Relaxed point defects in NaBiTeS (P21/m)

Each is one defect in a periodic cell, named by the atoms that it adds and removes. Nearby atoms may have rearranged, and its site needn't be the most stable one. Unless it was free, the lattice is the bulk crystal's, which may come from another functional.

One Te vacancy (Bi16Na16S16Te15), relaxed in r2SCAN+rVV10:
63
Lattice="-4.9448 8.4866 -7.0488 -4.9448 -8.4866 -7.0488 -9.7902 -25.4598 6.992" pbc="T T T"
Te -10.502 -3.065 -12.277
Na -8.912 -5.223 -10.444
Na -8.849 -1.083 -10.388
Te -11.73 -9.557 -8.915
S -15.379 -15.912 -8.701
S -8.04 -7.426 -8.716
S -8.021 -3.123 -8.651
S -8.01 1.061 -8.651
Bi -14.249 -18.014 -7.078
Bi -14.249 -13.811 -7.078
Bi -10.301 -11.667 -7.145
Bi -10.488 -7.426 -7.059
Bi -6.853 -1.136 -7.024
Bi -6.853 3.257 -7.024
Bi -6.802 -9.138 -6.927
Bi -6.802 -5.714 -6.927
S -16.62 -22.271 -5.483
S -9.239 -13.77 -5.467
S -9.241 -9.494 -5.481
S -9.241 -5.357 -5.481
Te -12.931 -20.126 -5.254
Te -12.939 -15.912 -5.262
Te -12.931 -11.699 -5.254
Te -5.557 -3.3 -5.228
Te -5.521 1.061 -5.201
Na -15.741 -24.399 -3.711
Na -15.729 -20.145 -3.723
Na -8.336 -15.912 -3.741
Na -8.372 -11.645 -3.713
Na -8.376 -7.426 -3.688
Na -8.372 -3.206 -3.713
Na -11.316 -22.276 -3.415
Na -11.318 -18.041 -3.41
Na -11.318 -13.784 -3.41
Na -11.316 -9.549 -3.415
Na -3.968 -1.142 -3.395
Na -3.905 -5.282 -3.339
Te -14.13 -26.535 -1.886
Te -14.13 -22.263 -1.886
Te -14.16 -17.988 -1.856
Te -6.785 -13.781 -1.866
Te -6.728 -9.522 -1.881
Te -6.728 -5.329 -1.881
S -10.435 -20.141 -1.644
S -10.526 -15.912 -1.609
S -10.435 -11.684 -1.644
S -3.076 -3.242 -1.603
Bi -12.739 -15.912 -0.158
Bi -12.863 -24.399 -0.067
Bi -5.356 -11.671 -0.097
Bi -5.422 -7.426 -0.065
Bi -12.848 -28.66 -0.046
Bi -12.848 -20.138 -0.046
Bi -9.275 -18.116 0.019
Bi -9.275 -13.709 0.019
S -11.668 -26.532 1.535
S -11.668 -22.266 1.535
S -11.675 -18.04 1.566
S -4.294 -9.568 1.582
Te -7.992 -15.912 1.812
Na -10.812 -24.399 3.275
Na -10.785 -20.167 3.326
Te -9.215 -22.323 5.193
